Relaxed structures from a DFT study of HfCp2Cl2 adsorbed on α-cristobalite SiO2(101) with 4.9 single silanols per nm²

They can include metastable forms and reference structures, such as a clean host or a free molecule. Learned potentials proposed many of the starting structures, and made any amorphous part.

A slab (C10Cl2H26HfO64Si32), relaxed in r2SCAN+rVV10 with the first 40 atoms held:
135
Lattice="12.8567 0 0 -2.0524 12.6918 0 0 0 29" pbc="T T F"
H 7.08 2.814 5
H 3.353 5.987 5
H -0.375 9.16 5
H 8.755 12.333 5
H 1.73 0.184 5.474
H 10.859 3.357 5.474
H 7.132 6.53 5.474
H 3.405 9.703 5.474
O 5.86 1.102 6.332
O 2.133 4.275 6.332
O 11.262 7.448 6.332
O 7.535 10.621 6.332
Si 6.589 2.542 6.355
Si 2.862 5.715 6.355
Si -0.866 8.888 6.355
Si 8.264 12.061 6.355
Si 2.254 0.294 6.843
O 9.267 0.518 6.773
Si 11.383 3.467 6.843
O 5.539 3.691 6.773
Si 7.656 6.64 6.843
O 1.812 6.864 6.773
Si 3.929 9.813 6.843
O 10.941 10.037 6.773
O 0 2.816 6.898
O 9.129 5.989 6.898
O 5.402 9.162 6.898
O 1.675 12.335 6.898
Si 5.232 0.017 7.345
O 2.383 1.84 7.29
Si 1.505 3.19 7.345
O 11.512 5.013 7.29
Si 10.634 6.363 7.345
O 7.785 8.186 7.29
Si 6.907 9.536 7.345
O 4.058 11.358 7.29
O 7.806 2.577 7.414
O 4.078 5.75 7.414
O 0.351 8.923 7.414
O 9.48 12.096 7.414
Si 1.646 8.067 7.847
Si 9.102 1.717 7.854
O 10.408 2.671 7.865
Si 5.379 4.894 7.854
O 6.681 5.847 7.865
O 2.955 9.014 7.866
Si 10.781 11.238 7.853
O -0.774 12.195 7.862
O 5.296 0.656 8.819
O 1.51 3.806 8.844
O 10.652 7.009 8.818
O 6.949 10.156 8.834
O 8.881 1.147 9.348
O 1.402 7.505 9.341
O 5.191 4.347 9.366
O 10.604 10.665 9.351
Si 4.62 0.373 10.245
O 9.248 5.31 10.243
O 1.795 11.643 10.193
O 0.085 2.154 10.309
Si 0.881 3.56 10.311
Si 10.004 6.745 10.266
O 5.52 8.486 10.264
Si 6.313 9.901 10.29
O 3.584 1.572 10.554
O 8.968 7.929 10.621
O 5.282 11.103 10.616
O -0.108 4.773 10.699
Si 9.386 1.325 10.878
Si 5.671 4.524 10.902
Si 1.936 7.69 10.854
Si 11.087 10.868 10.885
O 3.402 7.033 10.981
O 10.852 0.684 11.05
O 7.152 3.937 11.131
O -0.287 10.263 11.11
O 9.511 2.886 11.276
O 2.088 9.245 11.269
Si 1.259 10.629 11.347
O -1.658 12.429 11.28
O 5.762 0.391 11.389
Si 12.374 1.09 11.4
O 2.07 3.54 11.419
Si 8.708 4.281 11.379
O 5.741 6.073 11.368
O 11.182 6.779 11.366
Si 4.913 7.463 11.359
O 7.466 9.912 11.42
Si 3.392 2.659 11.735
O 8.344 0.546 11.843
O 4.646 3.682 11.838
Si -0.368 5.939 11.797
Si 8.796 9.054 11.784
O 10.05 10.073 11.826
Si 5.035 12.226 11.755
O 0.923 6.919 11.851
O 8.907 4.973 12.843
O 5.028 8.264 12.773
O 1.484 11.359 12.794
O 12.413 1.712 12.891
H 3.253 0.919 13.125
O 3.187 1.884 13.149
H 2.786 5.212 13.118
H 2.392 11.326 13.132
H 9.808 4.964 13.198
H 8.604 7.387 13.249
O 8.634 8.349 13.23
O 4.681 11.496 13.169
H 0.386 1.944 13.32
O -0.757 5.359 13.255
H 5.045 10.61 13.292
H 4.859 7.762 13.58
H -0.151 4.816 13.785
C 3.17 5.754 13.968
H 5.285 5.076 14.083
C 4.483 5.679 14.48
H 1.39 6.911 14.645
H 5.004 2.683 14.814
C 2.433 6.664 14.77
Cl 1.055 3.677 15.224
C 4.558 6.545 15.611
C 4.663 2.851 15.824
C 3.294 7.163 15.766
H 2.87 1.548 15.935
Hf 3.038 4.678 16.222
H 5.431 6.722 16.221
C 3.543 2.233 16.425
H 3.022 7.851 16.549
H 6.14 4.305 16.646
C 5.253 3.707 16.789
C 3.416 2.728 17.739
C 4.481 3.637 17.967
Cl 1.974 5.626 18.137
H 2.63 2.49 18.438
H 4.647 4.199 18.873

A slab (C10Cl2H26HfO64Si32), relaxed in r2SCAN+rVV10 with the first 40 atoms held:
135
Lattice="12.8567 0 0 -2.0524 12.6918 0 0 0 29" pbc="T T F"
H 7.08 2.814 5
H 3.353 5.987 5
H -0.375 9.16 5
H 8.755 12.333 5
H 1.73 0.184 5.474
H 10.859 3.357 5.474
H 7.132 6.53 5.474
H 3.405 9.703 5.474
O 5.86 1.102 6.332
O 2.133 4.275 6.332
O 11.262 7.448 6.332
O 7.535 10.621 6.332
Si 6.589 2.542 6.355
Si 2.862 5.715 6.355
Si -0.866 8.888 6.355
Si 8.264 12.061 6.355
Si 2.254 0.294 6.843
O 9.267 0.518 6.773
Si 11.383 3.467 6.843
O 5.539 3.691 6.773
Si 7.656 6.64 6.843
O 1.812 6.864 6.773
Si 3.929 9.813 6.843
O 10.941 10.037 6.773
O 0 2.816 6.898
O 9.129 5.989 6.898
O 5.402 9.162 6.898
O 1.675 12.335 6.898
Si 5.232 0.017 7.345
O 2.383 1.84 7.29
Si 1.505 3.19 7.345
O 11.512 5.013 7.29
Si 10.634 6.363 7.345
O 7.785 8.186 7.29
Si 6.907 9.536 7.345
O 4.058 11.358 7.29
O 7.806 2.577 7.414
O 4.078 5.75 7.414
O 0.351 8.923 7.414
O 9.48 12.096 7.414
Si 9.104 1.718 7.849
O 10.409 2.673 7.864
Si 5.38 4.893 7.851
O 6.681 5.848 7.865
Si 1.649 8.067 7.852
O 2.954 9.018 7.865
Si 10.777 11.237 7.851
O -0.774 12.19 7.865
O 5.282 0.637 8.828
O 1.516 3.806 8.844
O 10.668 7.017 8.814
O 6.922 10.177 8.826
O 8.895 1.143 9.341
O 10.556 10.658 9.341
O 5.201 4.322 9.355
O 1.447 7.508 9.356
O 9.259 5.302 10.21
Si 4.624 0.376 10.27
O 0.137 2.112 10.299
Si 0.9 3.537 10.312
Si 10.01 6.737 10.252
O 5.516 8.493 10.252
Si 6.28 9.925 10.283
O 1.76 11.666 10.255
O 3.6 1.591 10.57
O 8.967 7.913 10.607
O -0.113 4.732 10.705
O 5.259 11.118 10.65
Si 9.419 1.328 10.861
Si 5.705 4.521 10.88
Si 1.952 7.696 10.883
Si 11.075 10.819 10.866
O 10.883 0.676 11.028
O -0.308 10.184 11.02
O 7.182 3.919 11.113
O 3.423 7.065 11.073
O 9.561 2.892 11.25
O 5.793 6.078 11.294
O 2.066 9.247 11.316
O -1.646 12.373 11.29
O 5.772 0.389 11.402
Si 12.408 1.052 11.385
O 2.085 3.537 11.423
Si 8.736 4.272 11.354
O 11.184 6.765 11.361
Si 4.957 7.462 11.374
O 7.459 9.927 11.39
Si 1.21 10.615 11.366
Si 3.427 2.681 11.746
O 8.379 0.573 11.833
O 4.675 3.709 11.837
Si -0.366 5.918 11.783
O 0.927 6.891 11.845
Si 8.763 9.044 11.751
O 10.05 10.02 11.83
Si 5.065 12.259 11.794
O 8.955 4.971 12.813
O 5.075 8.14 12.843
O 12.465 1.681 12.876
O 1.411 11.234 12.854
H 1.233 12.172 13.001
O 3.231 1.835 13.118
H 2.743 5.181 13.142
H 9.857 4.925 13.162
O -0.762 5.346 13.248
O 8.439 8.323 13.174
H 5.955 8.387 13.151
H 0.459 1.825 13.303
H 8.701 7.399 13.257
O 4.931 11.622 13.273
H 4.172 11.051 13.426
H -0.178 4.739 13.726
H 3.585 2.163 13.96
C 3.143 5.684 14.008
H 5.219 4.913 14.135
C 4.444 5.553 14.524
H 1.415 6.928 14.667
C 2.438 6.615 14.816
Cl 0.994 3.604 15.219
C 4.548 6.381 15.669
C 3.315 7.063 15.824
Cl 4.397 2.774 15.953
Hf 2.908 4.654 16.28
H 5.429 6.505 16.282
H 3.084 7.79 16.587
H 0.311 4.115 18.008
H 1.282 6.61 18.109
C 1.33 4.387 18.226
C 1.848 5.702 18.254
H 2.331 2.413 18.436
C 2.393 3.49 18.454
C 3.238 5.615 18.542
H 3.918 6.445 18.646
C 3.571 4.251 18.659
H 4.557 3.849 18.836

A slab (C10Cl2H26HfO64Si32), relaxed in r2SCAN+rVV10 with the first 40 atoms held:
135
Lattice="12.8567 0 0 -2.0524 12.6918 0 0 0 29" pbc="T T F"
H 7.08 2.814 5
H 3.353 5.987 5
H -0.375 9.16 5
H 8.755 12.333 5
H 1.73 0.184 5.474
H 10.859 3.357 5.474
H 7.132 6.53 5.474
H 3.405 9.703 5.474
O 5.86 1.102 6.332
O 2.133 4.275 6.332
O 11.262 7.448 6.332
O 7.535 10.621 6.332
Si 6.589 2.542 6.355
Si 2.862 5.715 6.355
Si -0.866 8.888 6.355
Si 8.264 12.061 6.355
Si 2.254 0.294 6.843
O 9.267 0.518 6.773
Si 11.383 3.467 6.843
O 5.539 3.691 6.773
Si 7.656 6.64 6.843
O 1.812 6.864 6.773
Si 3.929 9.813 6.843
O 10.941 10.037 6.773
O 0 2.816 6.898
O 9.129 5.989 6.898
O 5.402 9.162 6.898
O 1.675 12.335 6.898
Si 5.232 0.017 7.345
O 2.383 1.84 7.29
Si 1.505 3.19 7.345
O 11.512 5.013 7.29
Si 10.634 6.363 7.345
O 7.785 8.186 7.29
Si 6.907 9.536 7.345
O 4.058 11.358 7.29
O 7.806 2.577 7.414
O 4.078 5.75 7.414
O 0.351 8.923 7.414
O 9.48 12.096 7.414
Si 9.102 1.722 7.844
Si 5.379 4.892 7.848
O 10.41 2.669 7.866
O 6.679 5.851 7.862
Si 1.649 8.062 7.854
O 2.952 9.018 7.864
Si 10.78 11.24 7.855
O -0.772 12.191 7.865
O 5.233 0.63 8.841
O 1.552 3.821 8.828
O 10.698 7.011 8.815
O 6.916 10.16 8.838
O 8.861 1.161 9.336
O 5.211 4.294 9.336
O 1.443 7.478 9.346
O 10.579 10.698 9.368
O 0.132 2.113 10.21
O 9.244 5.304 10.178
Si 10.021 6.722 10.239
Si 4.601 0.39 10.306
Si 0.907 3.539 10.276
O 5.44 8.531 10.274
Si 6.258 9.924 10.293
O 1.77 11.659 10.313
O -0.139 4.727 10.611
O 8.981 7.917 10.553
O 3.589 1.594 10.671
O 5.295 11.156 10.672
Si 9.411 1.358 10.841
Si 5.703 4.526 10.861
Si 1.931 7.655 10.882
Si 11.059 10.859 10.906
O 10.872 0.691 10.963
O 7.178 3.914 11.108
O 3.403 7.031 11.087
O -0.33 10.24 11.122
O 9.57 2.914 11.247
O 5.827 6.1 11.197
Si 12.386 1.115 11.334
Si 8.725 4.287 11.336
O 2.039 9.215 11.277
O 5.778 0.403 11.414
O 2.051 3.55 11.413
O 11.163 6.732 11.382
Si 4.936 7.437 11.368
O 7.437 9.885 11.41
Si 1.218 10.597 11.41
O -1.712 12.405 11.383
Si -0.377 5.857 11.747
Si 8.757 9.011 11.717
O 8.397 0.606 11.845
Si 3.407 2.745 11.808
O 4.654 3.772 11.82
O 0.889 6.858 11.833
O 10.014 10.027 11.835
Si 5.072 12.3 11.802
O 12.478 1.926 12.736
O 8.959 5.018 12.782
O 5.092 8.032 12.869
O 1.343 11.217 12.908
H 9.868 4.978 13.116
H 8.689 7.285 13.143
O 8.49 8.232 13.129
O -0.746 5.133 13.159
H 5.988 8.092 13.215
H 8.906 11.891 13.225
O 3.328 2.14 13.3
H -0.391 4.244 13.286
H 2.229 11.355 13.262
O 4.792 11.676 13.272
H 2.714 1.433 13.511
H -0.083 1.467 13.547
H 5.542 11.399 13.806
H 10.439 9.311 14.229
C 8.471 11.971 14.209
H 10.643 1.462 14.649
H 7.937 9.863 14.67
H -0.214 10.694 14.842
C 10.345 0.472 14.959
C 7.944 10.9 14.968
C 10.765 9.574 15.222
Cl 0.694 0.674 15.285
C -0.923 10.29 15.55
C 9.739 0.136 16.18
C 7.487 11.424 16.203
Hf 9.958 11.699 16.201
C 10.097 9.249 16.437
H 9.18 8.687 16.526
H 9.51 0.816 16.984
C -0.874 10.433 16.957
H 7.054 10.859 17.015
C 10.86 9.768 17.503
H -0.128 10.976 17.516
Cl 9.865 12.598 18.411
H 10.607 9.716 18.55

A slab (C10Cl2H26HfO64Si32), relaxed in r2SCAN+rVV10 with the first 40 atoms held:
135
Lattice="12.8567 0 0 -2.0524 12.6918 0 0 0 29" pbc="T T F"
H 7.08 2.814 5
H 3.353 5.987 5
H -0.375 9.16 5
H 8.755 12.333 5
H 1.73 0.184 5.474
H 10.859 3.357 5.474
H 7.132 6.53 5.474
H 3.405 9.703 5.474
O 5.86 1.102 6.332
O 2.133 4.275 6.332
O 11.262 7.448 6.332
O 7.535 10.621 6.332
Si 6.589 2.542 6.355
Si 2.862 5.715 6.355
Si -0.866 8.888 6.355
Si 8.264 12.061 6.355
Si 2.254 0.294 6.843
O 9.267 0.518 6.773
Si 11.383 3.467 6.843
O 5.539 3.691 6.773
Si 7.656 6.64 6.843
O 1.812 6.864 6.773
Si 3.929 9.813 6.843
O 10.941 10.037 6.773
O 0 2.816 6.898
O 9.129 5.989 6.898
O 5.402 9.162 6.898
O 1.675 12.335 6.898
Si 5.232 0.017 7.345
O 2.383 1.84 7.29
Si 1.505 3.19 7.345
O 11.512 5.013 7.29
Si 10.634 6.363 7.345
O 7.785 8.186 7.29
Si 6.907 9.536 7.345
O 4.058 11.358 7.29
O 7.806 2.577 7.414
O 4.078 5.75 7.414
O 0.351 8.923 7.414
O 9.48 12.096 7.414
Si 5.375 4.894 7.844
Si 9.105 1.72 7.851
O 10.41 2.671 7.866
O 6.682 5.842 7.866
Si 1.651 8.067 7.853
O 2.954 9.021 7.862
Si 10.775 11.236 7.852
O -0.774 12.187 7.866
O 5.267 0.631 8.838
O 10.688 6.993 8.828
O 6.956 10.181 8.818
O 1.523 3.785 8.852
O 5.141 4.325 9.336
O 10.53 10.663 9.34
O 8.895 1.171 9.357
O 1.475 7.506 9.356
O 9.287 5.251 10.183
O 5.563 8.438 10.197
Si 4.626 0.353 10.289
O 0.137 2.082 10.304
Si 0.903 3.511 10.318
Si 10.051 6.681 10.273
Si 6.311 9.872 10.257
O 1.759 11.648 10.257
O 8.997 7.852 10.631
O 5.256 11.043 10.605
O 3.624 1.563 10.655
O -0.111 4.704 10.703
Si 5.698 4.5 10.841
Si 9.402 1.316 10.886
Si 1.976 7.689 10.887
Si 11.063 10.795 10.862
O 7.165 3.841 10.955
O -0.317 10.162 10.966
O 10.867 0.672 11.056
O 3.46 7.081 11.08
Si 8.686 4.258 11.312
O 5.836 6.048 11.275
Si 5.005 7.433 11.348
O 2.072 9.243 11.32
O -1.672 12.345 11.315
O 5.793 0.33 11.41
Si 12.401 1.036 11.395
O 9.502 2.861 11.368
O 2.071 3.483 11.444
O 11.202 6.679 11.403
O 7.477 9.889 11.374
Si 1.19 10.594 11.358
O 8.368 0.503 11.83
Si 3.438 2.7 11.791
O 4.691 3.716 11.833
Si -0.308 5.873 11.819
O 0.956 6.875 11.827
Si 8.773 8.997 11.756
O 10.057 9.977 11.831
Si 5.069 12.164 11.755
O 8.798 5.088 12.702
O 5.192 8.147 12.801
O 1.324 11.216 12.848
O 12.455 1.672 12.888
H 1.051 12.126 13.006
H 6.099 8.193 13.135
H 0.427 2.041 13.209
O 3.253 1.984 13.244
H 7.231 2.256 13.211
O 8.403 8.29 13.174
H 4.675 10.536 13.231
O 4.948 11.461 13.212
O -0.41 5.279 13.316
H 8.732 7.391 13.294
H 8.998 4.644 13.548
H 11.652 4.82 13.603
H 3.982 2.057 13.87
C 6.752 2.419 14.165
H 6.831 4.634 14.413
H 6.645 12.561 14.353
H 6.188 0.354 14.771
H 10.836 1.408 14.831
C 6.529 3.672 14.796
C 6.189 1.412 14.989
C 9.037 0.207 15.318
Cl 9.648 4.095 15.425
C 10.168 1.004 15.577
C 5.868 3.439 16.013
C 5.668 2.04 16.146
Hf 8.145 2.332 16.23
C 6.364 12.602 16.566
H 5.602 4.186 16.744
H 5.482 11.995 16.706
C 10.251 1.212 16.977
H 5.203 1.546 16.986
H 10.983 1.819 17.487
C 9.186 0.512 17.586
Cl 7.861 3.204 18.434
H 8.965 0.492 18.641
